Relaxed structures from a DFT study of Ni at the coincidence interface of Rh(111) with β-Si3N4(0001)

They can include metastable forms and reference structures, such as a clean host or a free molecule. Learned potentials proposed many of the starting structures, and made any amorphous part.

A slab (N96NiRh125Si72, net moment 0.2 μB), relaxed in r2SCAN with the first 67 atoms held:
294
Lattice="13.4368 0 0 -6.7184 11.6366 0 0 0 34" pbc="T T F"
N 11.208 1.063 15.329
N 2.041 1.396 15.323
N 6.912 1.42 15.329
N 4.489 4.951 15.323
N 0.187 5.293 15.323
N 8.804 5.268 15.328
N -2.246 8.872 15.328
N 6.876 9.137 15.328
N 2.033 9.157 15.329
Si 5.164 1.599 15.392
Si -1.199 2.487 15.392
Si 9.484 3.669 15.429
Si -1.53 5.523 15.445
Si 5.546 6.323 15.445
Si 2.751 7.554 15.392
Si 5.152 9.348 15.429
Si -1.201 10.26 15.429
Si -4.018 11.432 15.445
N -2.229 3.907 15.501
N 4.496 7.736 15.501
N -2.269 11.634 15.501
N 2.239 3.88 16.629
N 8.957 0.001 16.717
Si 1.521 2.249 16.732
N -0.155 2.424 16.71
N 4.697 2.535 16.71
Si 4.01 4.074 16.732
Si 1.185 5.317 16.732
N 2.175 6.682 16.71
N -4.48 7.759 16.713
Si 10.708 0.245 16.761
Si 7.87 1.396 16.761
N 9.006 2.753 16.848
Si 8.342 6.039 16.802
N 6.59 6.101 16.846
N -1.86 6.539 16.846
Si -2.683 8.087 16.802
Si 7.775 9.151 16.802
Si 1.574 9.999 16.761
N 4.597 10.22 16.848
N -0.169 10.304 16.848
N -4.733 10.638 16.846
Rh 6.217 4.757 18.527
Rh -0.51 6.887 18.527
Rh -5.709 11.633 18.527
Rh 10.272 2.327 18.563
Rh 8.904 4.658 18.646
Rh -1.767 9.263 18.646
Rh 3.595 9.336 18.563
Rh 6.298 9.356 18.646
Rh -0.433 11.614 18.563
Rh -0.466 2.344 18.696
Rh 4.921 2.306 18.696
Rh 2.261 6.99 18.696
Rh 3.647 0.03 18.823
Rh 8.957 0.001 18.842
Rh 11.728 0.05 18.779
Rh 7.529 2.376 18.779
Rh -1.799 4.586 18.823
Rh -3.114 6.835 18.813
Rh 4.869 7.025 18.823
Rh 7.474 7.038 18.813
Rh 0.896 9.214 18.779
Rh -4.362 9.404 18.813
Rh 2.267 2.317 18.878
Rh 0.871 4.637 18.878
Rh 3.578 4.686 18.878
Ni 7.606 7.085 6.095
N 4.492 0.015 6.497
N 11.144 3.954 6.498
N 4.491 7.719 6.503
N 11.178 1.097 6.684
N 2.024 1.432 6.688
N 6.952 1.425 6.686
N 4.602 4.934 6.715
N 0.226 5.297 6.699
N 8.614 5.404 6.666
N -2.244 8.814 6.715
N 6.979 8.915 6.68
N 2.061 9.172 6.722
Si 5.585 6.244 6.753
Si 2.803 0.06 6.943
Si 5.37 1.477 6.937
Si 11.977 2.458 6.946
Si 9.438 4.009 6.908
Si 5.354 9.128 6.909
Si -1.35 5.358 6.951
Si 2.832 7.781 6.957
Si -1.417 10.17 6.954
Si 10.726 0.196 8.034
Si 7.938 1.436 8.049
Si 1.54 2.304 8.045
Si 4.021 4.114 8.036
N 8.981 0.018 8.079
N -0.238 2.538 8.139
N 8.976 2.912 8.133
N 2.262 3.895 8.065
Si 1.226 5.301 8.063
N -4.443 7.752 8.116
Si -2.697 7.954 8.09
Si 7.957 9.155 8.101
Si 1.549 10.044 8.061
N 4.774 10.203 8.107
N -4.452 10.595 8.143
N 4.67 2.432 8.157
Si 8.208 6.163 8.197
N -2.051 6.307 8.176
N 2.291 6.712 8.169
N -0.224 10.275 8.164
N 6.493 6.352 8.289
N 4.474 0.004 9.555
N 11.236 0.997 9.564
N 1.959 1.425 9.568
N 6.972 1.474 9.571
Si 5.215 1.626 9.617
Si -1.195 2.436 9.618
Si 9.456 3.706 9.64
N -2.226 3.877 9.564
N 4.484 4.886 9.597
N 0.249 5.347 9.58
N 8.728 5.296 9.629
Si -1.493 5.491 9.645
Si 2.715 7.597 9.629
N 4.474 7.782 9.58
N -2.196 8.761 9.598
N 1.977 9.193 9.583
N 6.977 9.227 9.578
Si 5.223 9.375 9.619
Si -1.199 10.209 9.638
Si -4.01 11.478 9.631
Si 5.481 6.317 9.658
N 8.965 0.007 11.025
Si 10.709 0.191 11.014
Si 7.928 1.421 11.02
Si 1.528 2.277 11.021
N -0.224 2.451 11.045
N 4.707 2.458 11.046
N 2.234 3.879 11.034
Si 3.98 4.067 11.025
Si 1.208 5.303 11.026
N -4.476 7.76 11.037
Si -2.727 7.946 11.039
Si 7.929 9.181 11.037
Si 1.533 10.042 11.026
N 4.722 10.225 11.044
N 8.967 2.846 11.057
Si 8.237 6.157 11.064
N -2.005 6.339 11.066
N 6.488 6.332 11.09
N 2.232 6.736 11.051
N -0.222 10.224 11.064
N -4.482 10.611 11.056
N 4.477 0 12.51
N 11.215 1.026 12.464
N 1.995 1.409 12.467
N 6.946 1.447 12.466
Si 5.191 1.61 12.492
Si -1.202 2.461 12.492
Si 9.456 3.691 12.515
N -2.237 3.885 12.51
N 4.495 4.904 12.476
N 0.222 5.327 12.471
N 8.722 5.289 12.491
Si -1.526 5.495 12.523
Si 5.517 6.335 12.532
Si 2.731 7.574 12.497
N 4.48 7.76 12.519
N -2.221 8.789 12.48
N 2 9.178 12.471
N 6.94 9.203 12.473
Si 5.188 9.366 12.505
Si -1.202 10.223 12.514
Si -3.99 11.449 12.518
N 8.958 0.003 13.935
Si 10.707 0.187 13.909
Si 7.924 1.423 13.911
Si 1.524 2.269 13.908
N -0.227 2.452 13.92
N 4.708 2.457 13.921
N 2.238 3.879 13.924
Si 3.99 4.065 13.911
Si 1.203 5.304 13.91
Si 8.256 6.147 13.933
N 2.234 6.73 13.923
N -4.481 7.76 13.941
Si -2.733 7.961 13.927
Si 7.909 9.173 13.925
Si 1.526 10.033 13.913
N 4.7 10.215 13.949
N 8.964 2.842 13.953
N 6.509 6.321 13.97
N -2.009 6.359 13.962
N -0.224 10.223 13.955
N -4.501 10.6 13.958
Rh 6.285 1.526 20.85
Rh 11.618 1.544 20.849
Rh 2.249 8.556 20.849
Rh 0.89 1.524 20.922
Rh 4.947 3.884 20.922
Rh 0.877 6.217 20.921
Rh 8.921 6.185 20.914
Rh -3.104 8.508 20.913
Rh 4.916 8.554 20.949
Rh 7.617 8.569 20.913
Rh 3.631 1.54 20.979
Rh 8.952 1.555 20.959
Rh -0.479 3.837 20.98
Rh 2.238 3.872 21.032
Rh 7.598 3.89 20.963
Rh 10.286 3.852 20.952
Rh -1.786 6.183 20.963
Rh 3.565 6.248 20.98
Rh 6.25 6.204 20.964
Rh -0.453 8.508 20.964
Rh 0.889 10.848 20.958
Rh -4.467 10.873 20.964
Rh -1.767 10.854 20.953
Rh 3.593 10.857 20.961
Rh 6.292 10.862 20.966
Rh -0.441 0.771 23.133
Rh 2.244 0.773 23.149
Rh 4.942 0.771 23.14
Rh 7.616 0.774 23.129
Rh 10.303 0.766 23.128
Rh 6.266 3.104 23.133
Rh 8.947 3.104 23.144
Rh 11.637 3.082 23.143
Rh -0.449 5.419 23.149
Rh 4.921 5.428 23.148
Rh 10.289 5.416 23.131
Rh 0.89 7.746 23.134
Rh 3.574 7.766 23.14
Rh 6.268 7.767 23.129
Rh 8.957 7.752 23.093
Rh -3.122 10.073 23.132
Rh -0.45 10.067 23.144
Rh 2.234 10.079 23.13
Rh 4.938 10.086 23.145
Rh 0.886 3.099 23.166
Rh 3.585 3.09 23.167
Rh 2.244 5.433 23.165
Rh 7.595 5.434 23.152
Rh -1.791 7.733 23.152
Rh -5.806 10.09 23.155
Rh -0.458 2.318 25.312
Rh 2.241 2.32 25.338
Rh 4.934 2.315 25.312
Rh 7.611 2.316 25.324
Rh 10.294 2.317 25.305
Rh -1.798 4.643 25.324
Rh 0.894 4.646 25.338
Rh 3.58 4.649 25.336
Rh 6.268 4.643 25.323
Rh 8.953 4.647 25.319
Rh -3.144 6.972 25.298
Rh -0.443 6.976 25.323
Rh 2.241 6.986 25.311
Rh 4.925 6.982 25.324
Rh 7.614 6.985 25.298
Rh -4.472 9.298 25.3
Rh -1.789 9.299 25.32
Rh 0.9 9.303 25.324
Rh 3.584 9.309 25.304
Rh 6.272 9.305 25.32
Rh -5.828 11.634 25.324
Rh -3.129 11.626 25.325
Rh -0.444 11.627 25.304
Rh 2.239 11.629 25.312
Rh 4.924 11.634 25.324
Rh 0.894 1.547 27.476
Rh 3.587 1.544 27.479
Rh 6.271 1.543 27.471
Rh 8.954 1.544 27.47
Rh 11.64 1.55 27.471
Rh -0.455 3.873 27.481
Rh 2.239 3.876 27.492
Rh 4.926 3.875 27.475
Rh 7.612 3.877 27.478
Rh 10.298 3.876 27.475
Rh -1.791 6.205 27.46
Rh 0.896 6.205 27.474
Rh 3.584 6.208 27.479
Rh 6.272 6.202 27.46
Rh 8.956 6.206 27.46
Rh -3.139 8.528 27.462
Rh -0.449 8.528 27.479
Rh 2.243 8.532 27.471
Rh 4.927 8.532 27.475
Rh 7.617 8.528 27.463
Rh -4.483 10.858 27.462
Rh -1.791 10.856 27.476
Rh 0.899 10.857 27.471
Rh 3.581 10.861 27.472
Rh 6.271 10.858 27.478

A slab (N96NiRh125Si72, net moment 0.5 μB), relaxed in r2SCAN with the first 67 atoms held:
294
Lattice="13.4368 0 0 -6.7184 11.6366 0 0 0 34" pbc="T T F"
N 11.208 1.063 15.329
N 2.041 1.396 15.323
N 6.912 1.42 15.329
N 4.489 4.951 15.323
N 0.187 5.293 15.323
N 8.804 5.268 15.328
N -2.246 8.872 15.328
N 6.876 9.137 15.328
N 2.033 9.157 15.329
Si 5.164 1.599 15.392
Si -1.199 2.487 15.392
Si 9.484 3.669 15.429
Si -1.53 5.523 15.445
Si 5.546 6.323 15.445
Si 2.751 7.554 15.392
Si 5.152 9.348 15.429
Si -1.201 10.26 15.429
Si -4.018 11.432 15.445
N -2.229 3.907 15.501
N 4.496 7.736 15.501
N -2.269 11.634 15.501
N 2.239 3.88 16.629
N 8.957 0.001 16.717
Si 1.521 2.249 16.732
N -0.155 2.424 16.71
N 4.697 2.535 16.71
Si 4.01 4.074 16.732
Si 1.185 5.317 16.732
N 2.175 6.682 16.71
N -4.48 7.759 16.713
Si 10.708 0.245 16.761
Si 7.87 1.396 16.761
N 9.006 2.753 16.848
Si 8.342 6.039 16.802
N 6.59 6.101 16.846
N -1.86 6.539 16.846
Si -2.683 8.087 16.802
Si 7.775 9.151 16.802
Si 1.574 9.999 16.761
N 4.597 10.22 16.848
N -0.169 10.304 16.848
N -4.733 10.638 16.846
Rh 6.217 4.757 18.527
Rh -0.51 6.887 18.527
Rh -5.709 11.633 18.527
Rh 10.272 2.327 18.563
Rh 8.904 4.658 18.646
Rh -1.767 9.263 18.646
Rh 3.595 9.336 18.563
Rh 6.298 9.356 18.646
Rh -0.433 11.614 18.563
Rh -0.466 2.344 18.696
Rh 4.921 2.306 18.696
Rh 2.261 6.99 18.696
Rh 3.647 0.03 18.823
Rh 8.957 0.001 18.842
Rh 11.728 0.05 18.779
Rh 7.529 2.376 18.779
Rh -1.799 4.586 18.823
Rh -3.114 6.835 18.813
Rh 4.869 7.025 18.823
Rh 7.474 7.038 18.813
Rh 0.896 9.214 18.779
Rh -4.362 9.404 18.813
Rh 2.267 2.317 18.878
Rh 0.871 4.637 18.878
Rh 3.578 4.686 18.878
Ni -0.076 0.577 6.298
N 4.436 0.029 6.505
N -2.211 3.836 6.495
N 4.517 7.774 6.504
N 11.48 0.89 6.742
N 1.752 1.266 6.725
N 6.941 1.405 6.697
N 4.487 4.917 6.692
N 0.221 5.293 6.686
N 8.766 5.284 6.714
N -2.271 8.828 6.696
N 2.046 9.184 6.686
N 6.946 9.415 6.706
Si -1.202 2.391 6.805
Si 5.362 1.451 6.945
Si -1.361 5.3 6.944
Si 2.81 7.801 6.945
Si 9.552 3.908 6.961
Si 5.298 6.271 6.951
Si 5.361 9.235 6.971
Si -1.441 10.172 6.952
Si -3.967 11.626 6.964
Si 1.544 10.041 8.048
N 8.989 0.009 8.05
Si 10.737 0.166 8.096
Si 7.941 1.415 8.059
Si 1.488 2.29 8.114
N 4.633 2.405 8.146
N 2.246 3.862 8.052
Si 3.984 4.067 8.058
Si 1.205 5.291 8.051
Si 8.257 6.151 8.064
N -2.054 6.302 8.147
N 2.304 6.702 8.145
N 8.941 7.767 8.062
Si -2.744 7.946 8.055
Si 7.925 9.194 8.087
N -0.23 10.275 8.148
N -0.23 2.604 8.234
N 9.043 2.808 8.158
N 6.489 6.411 8.155
N 4.634 10.144 8.204
N -4.394 10.565 8.208
N 11.232 1.006 9.585
N 1.98 1.411 9.585
N 6.969 1.474 9.568
Si 5.218 1.61 9.627
Si -1.221 2.47 9.639
Si 9.434 3.712 9.638
N -2.253 3.904 9.579
N 4.516 4.867 9.571
N 8.675 5.295 9.58
N 0.248 5.362 9.571
Si -1.505 5.507 9.633
Si 5.513 6.313 9.639
Si 2.71 7.585 9.625
N 4.476 7.745 9.573
N -2.208 8.748 9.575
N 1.964 9.177 9.569
N 6.956 9.222 9.59
Si -1.2 10.185 9.632
N -2.226 11.633 9.567
Si 5.204 9.354 9.663
Si -3.983 11.461 9.666
N 8.958 0.002 11.012
Si 10.704 0.191 11.031
Si 7.927 1.422 11.024
Si 1.522 2.276 11.036
N 4.71 2.456 11.041
N 2.239 3.88 11.012
Si 3.986 4.065 11.023
Si 1.202 5.302 11.023
Si 8.247 6.152 11.032
N 2.236 6.729 11.044
N -4.478 7.758 11.023
Si -2.731 7.947 11.03
Si 7.924 9.172 11.04
Si 1.529 10.033 11.022
N -0.23 2.458 11.06
N 8.954 2.851 11.058
N -2.007 6.346 11.06
N 6.495 6.331 11.06
N -0.224 10.207 11.055
N 4.704 10.215 11.07
N -4.481 10.602 11.074
N 4.476 -0.001 12.505
N 11.211 1.026 12.473
N 1.996 1.408 12.472
N 6.944 1.442 12.464
Si 5.191 1.607 12.496
Si -1.204 2.463 12.504
Si 9.452 3.694 12.514
N -2.241 3.885 12.511
N 4.502 4.903 12.464
N 0.221 5.327 12.465
N 8.72 5.292 12.473
Si -1.53 5.495 12.52
Si 5.521 6.336 12.521
Si 2.732 7.571 12.496
N 4.483 7.757 12.508
N -2.225 8.789 12.473
N 1.999 9.173 12.465
N 6.939 9.197 12.478
Si 5.189 9.364 12.523
Si -1.204 10.219 12.512
Si -3.992 11.446 12.531
N 8.956 0 13.927
Si 10.704 0.186 13.917
Si 7.922 1.423 13.914
Si 1.525 2.271 13.915
N -0.225 2.453 13.924
N 4.708 2.459 13.917
N 8.96 2.843 13.95
N 2.239 3.881 13.91
Si 3.991 4.068 13.912
Si 1.2 5.304 13.911
Si 8.26 6.145 13.927
N 2.235 6.729 13.918
N -4.479 7.759 13.933
Si -2.732 7.962 13.927
Si 7.91 9.168 13.931
Si 1.525 10.03 13.914
N -0.225 10.22 13.948
N 6.509 6.319 13.957
N -2.007 6.359 13.957
N 4.697 10.214 13.954
N -4.502 10.598 13.962
Rh 6.285 1.526 20.85
Rh 11.618 1.545 20.849
Rh 2.25 8.556 20.849
Rh 0.89 1.524 20.922
Rh 4.948 3.885 20.922
Rh 0.877 6.218 20.921
Rh 8.922 6.186 20.915
Rh -3.104 8.508 20.913
Rh 4.916 8.554 20.949
Rh 7.617 8.569 20.913
Rh 3.631 1.54 20.98
Rh 8.952 1.555 20.959
Rh -0.479 3.837 20.98
Rh 2.238 3.872 21.031
Rh 7.598 3.89 20.963
Rh 10.286 3.853 20.952
Rh -1.786 6.184 20.963
Rh 3.565 6.249 20.98
Rh 6.25 6.205 20.964
Rh -0.453 8.508 20.964
Rh 0.889 10.849 20.958
Rh -4.467 10.873 20.964
Rh -1.767 10.855 20.953
Rh 3.593 10.857 20.961
Rh 6.292 10.863 20.966
Rh -0.441 0.772 23.133
Rh 2.244 0.773 23.149
Rh 4.942 0.772 23.14
Rh 7.616 0.775 23.13
Rh 10.303 0.767 23.129
Rh 6.266 3.104 23.133
Rh 8.947 3.105 23.143
Rh 11.637 3.083 23.143
Rh -0.449 5.42 23.149
Rh 4.921 5.428 23.149
Rh 10.289 5.416 23.131
Rh 0.89 7.746 23.134
Rh 3.573 7.767 23.14
Rh 6.268 7.768 23.13
Rh 8.957 7.752 23.093
Rh -3.122 10.074 23.132
Rh -0.45 10.068 23.144
Rh 2.234 10.079 23.13
Rh 4.938 10.086 23.145
Rh 0.886 3.099 23.166
Rh 3.585 3.09 23.166
Rh 2.244 5.433 23.165
Rh 7.595 5.434 23.152
Rh -1.791 7.734 23.152
Rh -5.806 10.091 23.155
Rh -0.458 2.318 25.312
Rh 2.241 2.321 25.338
Rh 4.934 2.316 25.312
Rh 7.611 2.317 25.324
Rh 10.294 2.318 25.304
Rh -1.798 4.643 25.324
Rh 0.894 4.646 25.338
Rh 3.58 4.65 25.336
Rh 6.268 4.643 25.323
Rh 8.953 4.648 25.319
Rh -3.144 6.972 25.298
Rh -0.443 6.977 25.324
Rh 2.241 6.987 25.311
Rh 4.925 6.983 25.324
Rh 7.614 6.986 25.298
Rh -4.472 9.298 25.3
Rh -1.789 9.3 25.32
Rh 0.9 9.304 25.324
Rh 3.584 9.31 25.304
Rh 6.272 9.305 25.32
Rh -5.828 11.635 25.324
Rh -3.129 11.627 25.325
Rh -0.444 11.628 25.304
Rh 2.239 11.63 25.313
Rh 4.924 11.635 25.324
Rh 0.895 1.548 27.476
Rh 3.587 1.544 27.479
Rh 6.271 1.544 27.471
Rh 8.955 1.545 27.47
Rh 11.64 1.551 27.471
Rh -0.455 3.874 27.481
Rh 2.239 3.876 27.492
Rh 4.926 3.875 27.475
Rh 7.612 3.878 27.478
Rh 10.298 3.877 27.475
Rh -1.791 6.205 27.46
Rh 0.896 6.205 27.474
Rh 3.584 6.209 27.479
Rh 6.272 6.202 27.46
Rh 8.956 6.206 27.46
Rh -3.139 8.528 27.462
Rh -0.449 8.529 27.479
Rh 2.243 8.533 27.471
Rh 4.927 8.532 27.476
Rh 7.617 8.529 27.463
Rh -4.483 10.858 27.462
Rh -1.791 10.856 27.476
Rh 0.899 10.858 27.471
Rh 3.581 10.862 27.472
Rh 6.271 10.859 27.478
